Relaxed structures: amorphous SiO2/HfO2 with an oxide layer of 50% Lu and 50% Th

Each slab has the added oxide between SiO2 below and HfO2 above. Learned potentials melted, quenched and relaxed it. DFT then relaxed only its middle, for up to 12 steps.

A slab (Hf24Lu4O110Si24Th4), relaxed in r2SCAN:
166
Lattice="10.5 0 0 0 10.5 0 0 0 29" pbc="T T F"
O 2.17 0.05 5.042
O 9.89 1.242 5.002
O 4.675 0.869 5.067
O 7.197 1.579 5.244
O 4.207 8.718 5.404
O 5.341 3.475 5.523
Si 0.76 0.581 5.695
Si 3.661 10.243 5.672
Si 5.706 1.906 5.787
O 4.379 6.017 5.781
O 2.787 3.875 5.884
Si 8.631 1.666 5.995
Si 4.265 4.461 6.236
Si 4.683 7.5 6.394
O 0.191 9.733 6.401
O 1.183 1.843 6.62
O 8.65 3.185 6.584
O 0.354 4.46 6.552
O 6.298 7.531 6.656
Si 1.56 3.396 6.831
O 8.454 5.859 6.959
O 8.646 0.603 7.237
Si 9.352 4.511 7.188
O 3.704 10.429 7.297
O 5.608 1.663 7.404
Si 7.62 7.162 7.543
O 8.622 8.437 7.54
Si 9.533 9.768 7.544
O 3.813 7.754 7.75
O 4.452 4.374 7.861
Si 4.726 0.668 8.327
O 2.054 3.38 8.377
O 9.582 4.357 8.784
Si 3.563 3.45 8.925
O 7.205 6.692 9.044
O 10.154 9.85 9.009
O 3.912 1.868 9.129
Si 3.177 7.824 9.199
O 2.139 9.071 9.329
O 2.311 6.442 9.395
O 5.413 0.025 9.642
Si 0.69 9.208 10.074
O 4.295 7.955 10.324
Si 9.736 4.272 10.382
O 6.21 4.571 10.401
O 3.701 4.011 10.455
Si 7.18 5.904 10.475
O 0.288 7.663 10.497
Si 1.368 6.465 10.708
O 9.814 2.783 10.909
O 8.601 5.288 10.929
O 0.608 5.037 10.988
Si 5.129 0.654 11.143
Si 5.086 3.88 11.302
O 0.668 10.151 11.336
O 5.415 2.264 11.51
O 6.617 6.859 11.614
O 3.691 0.191 11.783
O 2.258 6.608 12.059
O 6.214 10.462 12.124
Lu 10.408 1.303 12.259
Th 4.841 7.778 12.418
O 4.955 4.598 12.767
O 8.057 3.146 13.181
Si 3.162 0.182 13.356
Lu 1.28 5.272 13.399
O 1.67 0.829 13.548
O 0.336 3.15 13.652
O 9.001 0.619 13.777
Th 6.835 1.328 13.769
O 3.19 9.126 13.845
Si 9.303 3.676 14.04
O 6.246 8.359 14.024
O 9.556 5.304 14.068
O 4.057 1.219 14.256
O 2.928 4.188 14.337
Si 4.393 4.922 14.302
O 4.034 6.513 14.388
Lu 2.144 2.322 15.001
O 1.296 6.689 14.972
O 9.398 8.339 15.182
O 8.966 2.939 15.51
O 5.414 4.508 15.467
Si 6.197 8.883 15.517
O 6.823 10.441 15.517
Hf 2.889 7.94 15.597
Hf 9.925 6.558 15.735
Th 9.777 10.321 15.81
O 4.682 8.773 16.157
O 0.284 4.602 16.317
O 1.355 9.05 16.281
O 0.864 1.454 16.4
O 7.091 8.061 16.635
O 8.478 5.286 16.674
Si 9.33 3.834 16.837
Th 6.348 5.075 17.549
O 2.591 7.062 17.639
O 7.855 3.147 17.799
O 10.347 7.002 17.92
O 2.439 3.269 18.014
O 7.755 0.01 18.13
O 5.219 3.187 18.12
O 10.208 3.289 18.186
Lu 1.328 5.143 18.191
O 10.366 10.273 18.151
O 5.226 0.008 18.268
O 5.372 6.969 18.262
O 2.417 10.436 18.267
Hf 1.294 1.623 18.448
Hf 1.347 8.675 18.353
Hf 6.389 8.814 18.385
Hf 6.505 1.615 18.578
O 8.013 5.266 19.43
O 8.004 8.434 19.567
Hf 3.86 3.424 19.661
O 2.792 5.213 19.731
Hf 9.275 6.842 19.705
Hf 3.972 6.851 19.698
Hf 3.821 10.41 19.74
Hf 9.102 10.369 19.687
Hf 8.976 3.461 19.775
O 2.768 8.537 19.837
O 2.749 1.691 19.985
O 7.937 1.705 20.015
O 10.484 1.581 20.099
O 0.002 5.131 20.108
O 5.248 5.073 20.125
O 0.032 8.606 20.115
O 5.275 1.653 20.198
O 5.276 8.693 20.172
O 4.123 3.378 21.807
O 9.374 3.371 21.803
O 4.116 6.887 21.811
O 9.368 6.881 21.804
O 4.114 10.384 21.808
O 9.364 10.382 21.802
O 1.401 3.379 21.995
O 6.651 3.379 21.995
O 1.394 6.881 22.002
O 6.643 6.882 22.005
O 1.392 10.382 22.002
O 6.642 10.38 22.004
Hf 0.28 1.631 22.288
Hf 5.53 1.631 22.29
Hf 0.285 5.127 22.286
Hf 5.534 5.128 22.292
Hf 0.279 8.632 22.288
Hf 5.527 8.633 22.296
Hf 2.867 3.379 23.39
Hf 8.118 3.376 23.386
Hf 2.865 6.881 23.393
Hf 8.118 6.879 23.389
Hf 2.863 10.382 23.392
Hf 8.115 10.38 23.388
O 1.716 1.635 23.817
O 4.158 1.632 23.765
O 6.968 1.632 23.816
O 9.408 1.626 23.761
O 1.721 5.128 23.816
O 4.162 5.13 23.761
O 6.973 5.127 23.816
O 9.413 5.125 23.755
O 1.716 8.632 23.816
O 4.157 8.636 23.768
O 6.968 8.63 23.819
O 9.409 8.631 23.759

A slab (Hf24Lu4O110Si24Th4), relaxed in r2SCAN:
166
Lattice="10.5 0 0 0 10.5 0 0 0 29" pbc="T T F"
O 2.688 8.373 5.225
O 8.114 7.74 5.322
O 5.634 8.903 5.264
O 0.233 7.231 5.546
O 8.917 5.226 5.557
O 9.83 2.774 5.769
O 2.514 5.866 5.894
Si 4.132 8.754 5.926
O 1.936 1.716 6.045
O 7.098 3.295 5.973
Si 9.237 6.753 5.985
Si 1.753 7.309 6.072
Si 7.04 8.724 6.069
O 4.581 2.198 6.234
O 4.945 4.82 6.215
Si 8.638 3.799 6.27
O 7.721 10.191 6.288
O 3.812 10.216 6.534
O 10.269 0.332 6.641
Si 0.407 1.832 6.596
Si 5.612 3.394 6.638
Si 3.354 1.25 6.746
Si 3.883 5.871 6.79
O 4.424 7.41 6.815
Si 8.854 0.055 7.4
O 9.16 6.843 7.608
O 6.888 8.104 7.59
O 1.863 7.658 7.692
O 8.757 3.938 7.897
O 0.353 2.418 8.135
O 5.71 3.415 8.243
O 3.043 1.366 8.314
O 8.46 1.379 8.25
O 3.432 5.638 8.345
O 9.001 9.326 8.445
Si 8.254 7.881 8.462
Si 9.342 2.672 8.728
Si 2.546 6.866 8.97
Si 2.703 2.169 9.7
O 2.012 3.637 9.702
Si 5.642 2.882 9.788
O 7.817 7.186 9.82
O 3.545 7.88 9.78
O 1.485 6.183 9.97
O 6.489 1.533 10.094
O 4.157 2.475 10.301
O 9.397 2.941 10.292
O 1.785 1.29 10.72
O 6.088 4.131 10.699
Si 1.83 4.808 10.789
O 5.269 9.747 10.782
Si 4.019 8.777 11.042
Si 6.264 0.473 11.329
Si 8.377 6.807 11.281
O 8.6 5.206 11.432
O 9.706 7.684 11.454
Si 9.481 3.862 11.633
O 2.783 9.597 11.616
O 0.528 4.466 11.741
O 3.054 5.104 11.821
O 7.647 10.339 11.834
Si 1.749 0.25 11.953
O 0.265 10.033 12.074
Th 5.439 5.38 12.314
O 7.212 7.105 12.345
O 4.338 7.729 12.286
O 5.548 1.295 12.557
Si 10.398 8.49 12.675
O 9.017 2.939 12.854
O 1.084 7.618 13.235
Lu 9.052 0.775 13.265
O 2.002 0.853 13.413
O 9.324 8.889 13.816
Si 4.377 8.028 13.947
O 1.735 3.319 14.031
Th 1.659 5.502 13.981
Lu 7.168 8.729 13.969
O 5.137 4.238 14.121
O 4.92 9.502 14.25
O 5.655 7.023 14.292
O 7.349 0.32 14.399
Si 1.465 1.865 14.623
Th 5.507 1.348 14.731
O 3.245 7.259 14.749
O 10.137 5.306 14.842
O 10.358 1.662 14.899
Lu 9.199 3.542 15.782
O 2.397 1.531 15.905
O 2.629 5.058 16.012
Th 4.815 5.619 15.995
Lu 9.236 6.855 16.009
O 7.655 8.283 15.981
O 7.08 2.184 16.064
O 7.794 5.225 16.152
O 0.266 3.821 17.365
O 5.485 4.062 17.512
O 0.642 6.972 17.529
O 6.045 10.34 17.592
O 5.974 6.808 17.698
O 3.294 6.851 17.818
O 0.837 10.178 17.754
O 3.351 10.186 17.81
O 8.584 10.348 17.802
Hf 2.125 1.358 17.928
O 8.33 3.328 17.943
Hf 1.909 5.074 17.937
Hf 7.336 1.459 17.96
O 2.917 3.289 18.046
O 8.519 6.862 18.019
Hf 7.267 8.663 17.98
Hf 7.251 5.137 18.198
Hf 2.013 8.549 18.195
O 0.56 1.707 19.221
O 5.783 1.767 19.224
Hf 9.896 3.396 19.282
Hf 4.535 3.456 19.296
Hf 4.721 10.376 19.281
Hf 9.941 10.359 19.306
Hf 4.674 6.856 19.373
Hf 9.976 6.864 19.405
O 0.584 5.133 19.54
O 5.82 8.618 19.477
O 3.318 1.474 19.736
O 5.831 5.132 19.717
O 3.267 5.162 19.729
O 0.631 8.547 19.655
O 8.568 8.665 19.743
O 8.579 1.557 19.759
O 8.575 5.096 19.806
O 3.299 8.579 19.798
O 4.456 3.363 21.443
O 9.707 3.355 21.445
O 4.462 6.855 21.443
O 9.711 6.858 21.442
O 4.461 10.353 21.446
O 9.71 10.355 21.445
O 1.931 3.356 21.64
O 7.181 3.357 21.639
O 1.937 6.858 21.635
O 7.186 6.858 21.642
O 1.934 10.357 21.64
O 7.184 10.355 21.637
Hf 3.047 1.607 21.929
Hf 8.299 1.607 21.929
Hf 3.05 5.107 21.927
Hf 8.298 5.107 21.928
Hf 3.053 8.608 21.929
Hf 8.303 8.607 21.93
Hf 0.461 3.355 23.029
Hf 5.711 3.357 23.026
Hf 0.468 6.856 23.024
Hf 5.715 6.856 23.029
Hf 0.465 10.354 23.029
Hf 5.718 10.355 23.027
O 4.421 1.612 23.398
O 9.67 1.607 23.402
O 4.418 5.11 23.403
O 9.671 5.109 23.399
O 4.426 8.606 23.403
O 9.677 8.608 23.402
O 1.611 1.605 23.456
O 6.861 1.605 23.452
O 1.612 5.107 23.45
O 6.86 5.105 23.453
O 1.618 8.605 23.452
O 6.867 8.608 23.454

A slab (Hf24Lu4O110Si24Th4), relaxed in r2SCAN:
166
Lattice="10.5 0 0 0 10.5 0 0 0 30" pbc="T T F"
O 8.064 9.692 5.486
O 6.904 7.275 5.727
O 8.141 2.042 5.927
O 1.685 6.778 5.997
O 9.667 7.594 6.001
O 1.143 9.414 5.99
O 4.306 6.373 6.123
Si 8.178 8.204 6.191
O 1.596 1.596 6.304
O 2.412 4.269 6.364
Si 8.206 0.493 6.48
Si 0.683 7.931 6.524
O 10.346 3.455 6.679
Si 2.838 5.842 6.65
Si 5.647 7.048 6.779
Si 0.858 0.258 6.872
Si 1.409 3.101 6.937
O 9.749 0.4 6.994
Si 8.802 3.103 7.003
O 8.108 4.556 7.178
O 5.395 8.51 7.508
O 6.993 0.261 7.575
O 7.948 8.412 7.811
O 6.148 6.028 7.927
O 2.857 6.079 8.244
O 0.767 7.976 8.155
Si 6.639 9.309 8.244
O 8.52 2.298 8.4
O 1.36 10.481 8.395
O 1.627 2.932 8.524
Si 7.375 5.182 8.495
Si 0.899 9.18 9.245
O 6.852 3.969 9.429
O 8.159 6.152 9.571
Si 3.516 5.855 9.681
Si 8.077 2.948 9.816
O 3.725 4.253 9.789
O 4.791 6.815 9.8
O 6.126 9.183 9.764
Si 2.542 3.114 9.889
O 10.041 9.486 10.06
O 9.4 3.78 10.243
O 2.076 8.86 10.306
O 3.187 1.845 10.665
Si 5.479 7.99 10.665
O 1.506 3.862 10.9
O 7.662 1.949 10.955
O 2.62 6.393 10.973
Si 8.037 6.534 11.151
O 5.466 0.714 11.438
Si 10.481 3.345 11.357
O 0.127 1.769 11.511
O 6.666 7.335 11.491
Si 2.689 7.978 11.494
Si 9.331 9.211 11.502
O 9.208 7.571 11.581
O 7.903 9.963 11.596
O 4.283 8.415 11.707
Si 7.024 0.804 11.896
Si 4.106 1.404 12.018
O 8.024 5.303 12.175
O 10.381 4.234 12.676
O 10.215 9.561 12.789
O 3.288 0.27 12.869
O 2.045 8.059 12.936
O 4.377 2.713 12.956
Th 2.182 4.806 13.254
Th 1.048 0.931 13.401
O 7.03 1.16 13.454
O 5.989 5.413 13.716
Si 7.601 5.223 13.754
O 3.682 6.319 14.112
O 9.668 1.694 14.308
O 1.615 3.002 14.272
Lu 3.803 8.672 14.307
O 7.781 3.763 14.424
O 0.74 5.727 14.551
Th 10.468 7.873 14.643
Lu 5.778 2.725 14.694
O 8.37 6.295 14.7
Lu 9.998 3.743 14.871
Si 5.052 6.033 14.905
O 8.248 9.034 14.996
Hf 8.283 0.486 15.127
O 0.805 10.069 15.202
O 5.517 7.516 15.433
O 2.256 8.035 15.676
O 3.857 10.281 15.811
O 6.557 1.059 15.922
O 5.045 4.857 16.016
O 4.51 2.613 16.491
Lu 7.576 7.533 16.472
O 9.751 7.899 16.741
Hf 2.126 9.663 16.658
O 9.18 0.678 16.854
O 10.099 3.668 16.914
Th 5.056 0.747 17.537
Hf 4.948 4.151 17.966
O 6.622 8.847 18.038
O 1.01 1.246 18.1
O 6.244 6.041 18.142
O 6.39 2.701 18.217
O 8.829 6.005 18.233
O 3.743 9.154 18.159
Si 9.908 0.831 18.274
O 0.877 6.013 18.431
O 1.215 9.036 18.351
O 3.738 5.827 18.507
Hf 10.086 4.399 18.625
Hf 4.868 7.537 18.721
Hf 10.18 7.711 18.704
O 3.48 3.185 18.853
O 9.332 9.914 19.04
O 9.261 2.079 19.127
O 3.512 0.649 19.649
Hf 2.091 2.087 19.742
Hf 7.479 5.907 19.811
Hf 7.551 9.313 19.83
Hf 7.437 2.585 19.883
Hf 2.248 5.971 19.873
Hf 2.451 9.425 19.903
O 6.624 0.631 20.124
O 8.651 4.265 20.093
O 8.682 7.629 20.106
O 1.124 4.054 20.159
O 3.497 7.645 20.225
O 6.101 4.233 20.267
O 6.15 7.649 20.327
O 0.978 7.587 20.391
O 1.051 0.445 20.464
O 2.139 2.357 21.984
O 7.395 2.354 21.992
O 7.395 5.847 21.989
O 2.144 5.853 21.984
O 2.139 9.351 21.983
O 7.389 9.357 21.991
O 4.865 2.353 22.177
O 10.116 2.357 22.188
O 4.867 5.853 22.186
O 10.116 5.857 22.181
O 4.863 9.356 22.186
O 10.109 9.354 22.175
Hf 0.725 0.603 22.464
Hf 5.98 0.605 22.475
Hf 0.73 4.107 22.469
Hf 5.982 4.103 22.472
Hf 0.729 7.607 22.466
Hf 5.978 7.605 22.472
Hf 3.392 2.353 23.568
Hf 8.643 2.354 23.579
Hf 3.392 5.852 23.572
Hf 8.645 5.854 23.574
Hf 3.389 9.353 23.57
Hf 8.643 9.353 23.573
O 2.093 0.603 23.936
O 2.094 4.109 23.947
O 2.096 7.605 23.941
O 7.348 7.603 23.942
O 4.534 0.608 23.996
O 7.346 0.608 23.951
O 9.788 0.599 23.992
O 4.536 4.099 23.991
O 7.346 4.103 23.95
O 9.79 4.109 23.997
O 4.537 7.603 23.996
O 9.79 7.606 23.994

A slab (Hf24Lu4O110Si24Th4), relaxed in r2SCAN:
166
Lattice="10.5 0 0 0 10.5 0 0 0 30" pbc="T T F"
O 3.106 8.949 5.451
O 0.48 10.253 5.48
O 5.95 8.423 5.602
O 4.925 0.256 5.931
O 8.492 9.428 6.039
Si 4.584 9.181 6.129
O 8.967 1.576 6.18
Si 1.683 9.349 6.174
O 7.892 6.78 6.277
Si 9.61 0.079 6.358
Si 7.364 8.308 6.446
O 0.907 7.991 6.567
O 6.48 2.259 6.694
O 8.209 4.13 6.87
O 10.202 5.732 6.99
Si 5.309 1.259 7.136
Si 8.014 2.541 7.102
Si 8.597 5.654 7.221
O 3.987 2.076 7.504
O 2.145 10.183 7.486
Si 0.682 6.831 7.646
O 4.511 8.769 7.723
O 10.131 0.107 7.916
O 2.105 6.207 8.017
O 7.072 8.589 8.03
O 5.833 0.377 8.398
Si 1.116 0.447 8.479
O 1.533 2.036 8.464
O 8.243 2.182 8.674
Si 3.064 2.583 8.702
Si 5.747 9.278 8.668
O 3.358 4.165 8.77
O 8.265 6.064 8.771
O 0.012 7.313 9.05
Si 2.675 5.5 9.337
O 3.869 6.463 9.798
Si 9.056 7.117 9.78
O 1.418 0.119 10.055
O 3.477 1.818 10.099
O 5.532 8.504 10.109
Si 7.858 2.112 10.227
O 8.401 8.513 10.306
O 1.673 5.014 10.497
O 7.609 0.548 10.567
O 6.65 3.173 10.618
Si 4.92 7.132 10.807
Si 2.274 1.158 11.017
O 9.176 2.589 11.088
O 9.24 6.284 11.141
O 5.95 5.863 11.285
Si 8.344 9.792 11.347
O 1.443 2.513 11.461
Si 1.677 4.069 11.827
Si 6.452 4.322 11.794
O 9.803 10.119 11.93
O 4.086 7.542 12.129
O 1.03 7.125 12.19
O 2.841 0.42 12.328
Si 9.253 3.461 12.446
O 0.092 4.539 12.363
Si 10.229 6.261 12.392
O 7.938 4.385 12.506
O 7.422 9.693 12.722
O 5.388 3.917 12.925
O 2.816 4.356 12.877
Th 2.236 8.662 13.243
Lu 4.606 5.932 13.618
O 9.597 2.565 13.749
O 9.559 6.484 13.808
Lu 9.397 0.138 13.952
O 6.188 7.314 14.035
Th 3.733 2.255 14.092
O 1.494 2.247 14.355
Hf 6.411 9.113 14.403
O 4.158 9.267 14.383
O 0.795 9.82 14.602
O 2.857 6.831 14.701
O 5.594 1.33 14.832
Si 0.108 2.784 15.113
O 10.335 4.413 15.248
Si 9.395 5.756 15.278
O 8.241 9.404 15.3
O 7.888 5.254 15.435
O 9.783 1.378 15.716
O 4.926 5.436 15.682
Si 3.97 9.541 15.989
O 3.043 0.361 16.061
O 3.843 2.911 16.25
Hf 0.986 0.49 16.398
O 9.76 6.908 16.352
O 5.54 9.615 16.36
O 0.974 2.656 16.644
Hf 3.41 6.297 16.601
Hf 6.662 5.568 16.931
O 3.277 8.365 16.922
Th 5.797 1.619 17.087
O 7.058 7.586 17.093
Hf 8.851 8.565 17.083
O 0.214 9.474 17.39
O 6.778 3.573 17.514
Hf 2.511 3.101 17.83
O 2.269 5.126 17.795
O 7.579 10.411 17.923
O 4.925 6.162 18.082
O 1.585 0.914 18.441
O 4.572 10.445 18.51
O 8.035 5.606 18.565
Lu 5.907 8.74 18.603
O 4.104 2.512 18.943
Th 2.095 9.023 19.098
O 8.601 8.506 19.216
O 0.875 7.213 19.278
O 1.284 3.35 19.533
Lu 7.809 3.621 19.485
O 6.628 1.825 19.574
O 9.332 2.022 19.62
O 3.883 7.93 19.694
Hf 8.162 0.272 19.8
Hf 1.188 5.397 19.894
Hf 4.738 1.043 20.131
Hf 4.795 6.141 20.123
Hf 8.284 6.765 20.124
Hf 0.714 1.508 20.153
O 6.42 7.366 20.214
O 2.834 0.11 20.625
O 6.383 4.821 20.613
O 9.772 5.119 20.571
O 3.03 5.166 20.614
O 6.354 10.085 20.567
O 10.109 10.293 20.554
O 1.17 1.033 22.229
O 4.671 1.033 22.232
O 8.171 1.034 22.232
O 1.172 6.285 22.238
O 4.671 6.281 22.235
O 8.174 6.285 22.235
O 1.174 3.757 22.427
O 4.673 3.754 22.429
O 8.174 3.758 22.432
O 1.174 9.006 22.43
O 4.674 9.004 22.427
O 8.172 9.006 22.429
Hf 2.924 4.871 22.717
Hf 6.424 4.87 22.717
Hf 9.924 4.872 22.72
Hf 2.925 10.118 22.712
Hf 6.425 10.12 22.715
Hf 9.922 10.12 22.713
Hf 1.173 2.282 23.814
Hf 4.673 2.282 23.818
Hf 8.173 2.282 23.818
Hf 1.172 7.535 23.822
Hf 4.673 7.533 23.819
Hf 8.172 7.534 23.819
O 2.923 0.987 24.183
O 6.424 0.986 24.189
O 9.923 0.987 24.185
O 2.923 3.428 24.242
O 6.422 3.428 24.244
O 9.926 3.428 24.242
O 2.925 6.237 24.191
O 6.423 6.238 24.188
O 9.922 6.239 24.193
O 2.924 8.68 24.243
O 6.421 8.679 24.243
O 9.922 8.681 24.242

A slab (Hf24Lu4O110Si24Th4), relaxed in r2SCAN:
166
Lattice="10.5 0 0 0 10.5 0 0 0 30" pbc="T T F"
O 5.563 3.87 5.497
O 8.309 4.967 5.511
O 2.836 3.386 5.731
O 0.028 6.51 5.77
O 0.514 9.245 5.886
O 0.252 3.848 5.994
O 1.137 1.319 6.188
Si 7.028 4.199 6.198
Si 9.777 5.136 6.232
O 6.629 0.207 6.391
O 9.182 0.542 6.41
O 7.637 2.713 6.407
Si 4.324 3.213 6.373
O 4.456 1.588 6.501
Si 1.472 2.885 6.467
Si 0.607 7.782 6.6
O 4.326 9.26 6.55
Si 0.201 0.11 6.721
Si 5.103 0.162 6.943
Si 7.81 1.194 6.906
O 2.194 7.564 6.918
O 6.644 5.121 7.494
Si 3.623 8.075 7.489
O 4.559 6.758 7.703
O 4.365 4.037 7.795
O 9.522 5.233 7.82
O 10.154 7.907 7.924
O 1.792 2.909 8.059
Si 5.218 5.362 8.262
O 0.399 10.289 8.343
O 7.838 1.337 8.508
O 5.194 0.178 8.55
O 3.38 8.829 8.915
Si 10.381 8.952 9.156
Si 9.469 4.9 9.36
O 2.852 0.906 9.488
Si 3.955 10.223 9.525
Si 2.174 2.382 9.601
O 9.33 3.277 9.588
Si 8.072 2.258 9.802
O 5.465 5.466 9.845
O 8.107 5.623 9.817
O 8.985 9.432 9.788
O 0.217 5.572 10.113
O 6.904 3.305 10.269
O 0.722 8.212 10.305
O 3.22 3.351 10.425
Si 6.848 4.943 10.505
O 0.979 2.262 10.757
O 8.144 1.172 11.027
O 4.411 9.859 11.02
Si 0.227 6.875 11.13
Si 8.344 10.015 11.127
O 6.953 9.197 11.259
Si 3.796 3.084 11.941
O 9.339 6.997 11.883
O 5.113 2.196 11.977
Si 5.486 9.145 11.981
O 6.955 5.178 12.078
O 1.414 6.574 12.198
Si 1.035 2.554 12.378
O 9.375 9.888 12.385
O 5.006 7.687 12.531
O 2.604 2.312 12.835
O 0.798 4.097 12.815
O 4.221 4.437 12.767
O 10.438 1.641 13.176
Th 6.683 3.151 13.239
O 5.725 10.089 13.277
Si 1.092 5.584 13.441
Lu 8.264 6.358 13.571
Si 9.622 0.311 13.7
Hf 4.484 6.221 13.785
O 7.668 8.343 14.124
O 8.006 0.581 14.195
O 8.391 4.079 14.3
O 2.462 5.823 14.332
O 10.311 5.955 14.342
Si 6.938 9.73 14.285
O 6.134 5.424 14.479
O 5.553 2.217 14.905
O 10.365 10.17 14.978
Hf 3.715 2.521 15.693
O 6.243 9.877 15.73
O 4.385 6.955 15.777
O 2.082 1.407 16.104
O 1.322 4.185 16.115
Th 9.59 4.398 16.192
O 9.432 2.059 16.302
O 4.043 4.359 16.382
O 8.257 6.522 16.365
Hf 2.348 5.783 16.472
Hf 0.362 0.732 16.667
Lu 6.121 5.67 16.651
Th 7.014 1.286 16.766
O 0.585 6.788 16.95
O 7.279 3.67 17.105
Lu 5.032 8.741 17.119
Hf 9.478 7.959 17.183
O 4.6 1.93 17.279
O 8.603 10.001 17.441
O 3.075 8.92 17.649
O 0.396 9.603 18.04
O 5.935 7.288 18.333
O 5.891 10.378 18.284
O 2.663 5.201 18.394
Lu 4.095 3.449 18.709
O 9.234 4.681 18.687
O 5.777 4.863 18.704
O 0.059 1.635 18.833
O 7.979 1.671 18.996
O 8.964 7.619 19.031
Hf 7.436 3.676 19.119
Hf 9.223 0.036 19.306
Th 2.292 9.172 19.546
O 2.664 2.156 19.624
O 5.764 2.549 19.797
Hf 5.903 0.586 20.104
Hf 9.555 6.057 20.086
Hf 5.53 6.34 20.058
O 0.877 7.202 20.053
O 3.74 7.333 20.095
Hf 2.318 5.835 20.209
Hf 1.049 2.071 20.465
O 7.571 5.227 20.608
O 7.645 10.108 20.621
O 4.168 10.179 20.636
O 0.538 10.464 20.643
O 0.658 4.541 20.666
O 4.116 4.854 20.677
O 2.327 0.969 22.293
O 5.832 0.966 22.292
O 9.33 0.97 22.294
O 2.336 6.219 22.306
O 5.835 6.218 22.306
O 9.337 6.223 22.313
O 2.331 3.692 22.498
O 5.834 3.691 22.495
O 9.333 3.696 22.501
O 2.335 8.939 22.49
O 5.833 8.937 22.491
O 9.334 8.942 22.499
Hf 0.584 4.81 22.794
Hf 4.083 4.807 22.787
Hf 7.583 4.81 22.792
Hf 0.585 10.057 22.775
Hf 4.084 10.056 22.773
Hf 7.582 10.055 22.777
Hf 2.33 2.217 23.881
Hf 5.831 2.217 23.88
Hf 9.33 2.217 23.882
Hf 2.337 7.473 23.888
Hf 5.834 7.471 23.889
Hf 9.336 7.474 23.895
O 0.579 0.922 24.25
O 4.082 0.924 24.244
O 7.58 0.923 24.249
O 0.581 3.364 24.316
O 4.081 3.365 24.31
O 7.58 3.364 24.314
O 0.591 6.177 24.27
O 4.087 6.176 24.261
O 7.584 6.176 24.267
O 0.588 8.62 24.309
O 4.085 8.621 24.309
O 7.582 8.619 24.31
